Relaxed crystal structures

Ca2VO3 (C2/m), relaxed in r2SCAN+U:
{"group": "C2/m", "cell": {"a": 5.669, "b": 9.817, "c": 5.631, "beta": 109.6}, "sites": [["V", "4g", 0, 0.1666, 0], ["Ca", "2b", 0, 0.5, 0], ["Ca", "2c", 0, 0, 0.5], ["Ca", "4h", 0, 0.6678, 0.5], ["O", "4i", 0.2345, 0, 0.2372], ["O", "8j", 0.2511, 0.3276, 0.2361]]}
